Relaxed surfaces of Cu2ZnGeTeS3 (Cm)

Miller indices refer to the conventional cell with roughly a = 7.7 Å, b = 7.6 Å, c = 6.6 Å, beta = 124.8°. A slab's termination, or an adsorbate's site, needn't be the most stable one. Unless it was free, the lattice is the bulk crystal's, which may come from another functional.

A (110) slab (12 Cu, 6 Ge, 18 S, 6 Te and 6 Zn atoms), relaxed in r2SCAN+rVV10 with the first 22 atoms held:
48
Lattice="6.6669 0 0 -2.2329 9.9237 0 0 0 28.906" pbc="T T F"
S 4.301 4.148 11.401
S -0.149 9.11 11.401
Zn 5.301 2.083 12.012
Zn 0.851 7.045 12.012
Te 1.115 2.579 12.607
Te 3.332 7.541 12.607
Cu 2.218 0.4 13.336
Cu 4.435 5.362 13.336
S 4.301 1.113 13.935
S -0.149 6.075 13.935
Ge 1.025 4.213 14.563
Ge 3.242 9.175 14.563
S 3.173 4.66 15.099
S -1.277 9.622 15.099
Cu 4.435 2.8 15.474
Cu -0.015 7.762 15.474
S -0.149 3.262 16.283
S 2.068 8.224 16.283
Zn 0.851 1.197 16.894
Zn 3.068 6.159 16.894
Te 3.332 1.693 17.489
Te -1.118 6.655 17.489
Te 1.255 8.646 7.4
Te 5.679 4.008 7.45
Zn -0.323 6.653 7.665
Cu 0.029 2.044 8.882
S 2.228 2.065 8.886
Cu 2.191 6.796 8.857
S 4.436 7.019 9.104
Ge 3.181 0.191 9.616
Ge 5.451 5.076 9.752
S 5.404 0.69 10.107
S 0.998 5.539 10.261
Cu 2.217 3.606 10.537
Cu 4.397 8.751 10.607
Cu -0.125 4.419 18.298
Cu 2.096 9.392 18.334
S 2.016 5.215 18.744
S 6.49 0.226 18.768
Ge 3.353 3.491 19.395
Ge -1.377 8.198 19.524
Cu 0.14 2.112 19.922
Cu 2.552 6.913 20.039
S 0.872 8.437 20.09
S 5.405 3.806 20.154
Zn 2.942 0.678 20.302
S 2.095 2.551 21.046
S 4.244 7.547 21.267

A (110) slab (20 Cu, 10 Ge, 30 S, 10 Te and 10 Zn atoms), relaxed in r2SCAN+rVV10 with the first 32 atoms held:
80
Lattice="6.6669 0 0 -2.2329 9.9237 0 0 0 38.6701" pbc="T T F"
Ge 1.025 4.213 14.563
Ge 3.242 9.175 14.563
S 3.173 4.66 15.099
S -1.277 9.622 15.099
Cu 4.435 2.8 15.474
Cu -0.015 7.762 15.474
S -0.149 3.262 16.283
S 2.068 8.224 16.283
Zn 0.851 1.197 16.894
Zn 3.068 6.159 16.894
Te 3.332 1.693 17.489
Te -1.118 6.655 17.489
Cu -0.015 4.475 18.218
Cu 2.202 9.437 18.218
S 6.518 0.227 18.817
S 2.068 5.188 18.817
Ge 3.242 3.327 19.445
Ge -1.208 8.288 19.445
S 5.39 3.774 19.981
S 0.94 8.736 19.981
Cu -0.015 1.913 20.356
Cu 2.202 6.875 20.356
S 2.068 2.376 21.165
S 4.285 7.337 21.165
Zn 3.068 0.31 21.776
Zn 5.285 5.272 21.776
Te 5.549 0.807 22.371
Te 1.099 5.769 22.371
Cu 2.202 3.589 23.1
Cu 4.419 8.551 23.1
S 4.285 4.302 23.699
S -0.165 9.264 23.699
Te 1.234 8.589 7.379
Te 5.629 3.988 7.519
Zn -0.341 6.604 7.764
S 2.264 2.083 8.836
Cu 0.069 2.07 8.876
Cu 2.139 6.755 8.888
S 4.386 6.962 9.161
Ge 3.219 0.202 9.546
Ge 5.377 5.013 9.852
S 5.435 0.684 10.06
S 0.937 5.531 10.321
Cu 2.161 3.587 10.519
Cu 4.444 8.769 10.557
S -0.099 9.135 11.324
S 4.217 4.049 11.498
Zn 5.283 1.985 12.009
Zn 0.862 7.089 12.065
Te 1.087 2.565 12.597
Te 3.359 7.599 12.567
Cu 2.213 0.389 13.31
Cu 4.413 5.396 13.34
S 4.291 1.099 13.938
S -0.156 6.082 13.938
Ge 5.455 2.441 24.331
Ge 1.011 7.409 24.34
S 0.945 2.863 24.861
S 3.168 7.84 24.859
Cu 2.242 1.023 25.226
Cu 4.416 5.972 25.272
S 4.3 1.506 26.058
S -0.176 6.489 26.058
Zn 0.847 4.428 26.61
Zn 3.045 9.356 26.646
Te 3.31 4.838 27.258
Te -1.126 9.865 27.283
Cu 4.34 2.636 28.095
Cu -0.13 7.632 28.123
S -0.197 3.465 28.485
S 2.036 8.378 28.527
Ge 1.131 1.749 29.174
Ge 3.059 6.415 29.277
Cu 4.597 0.335 29.687
Cu 0.306 5.164 29.79
S 3.188 2.028 29.939
S -1.374 6.679 29.863
Zn -1.558 8.852 30.042
S -0.13 0.809 30.823
S 2.005 5.778 31.019
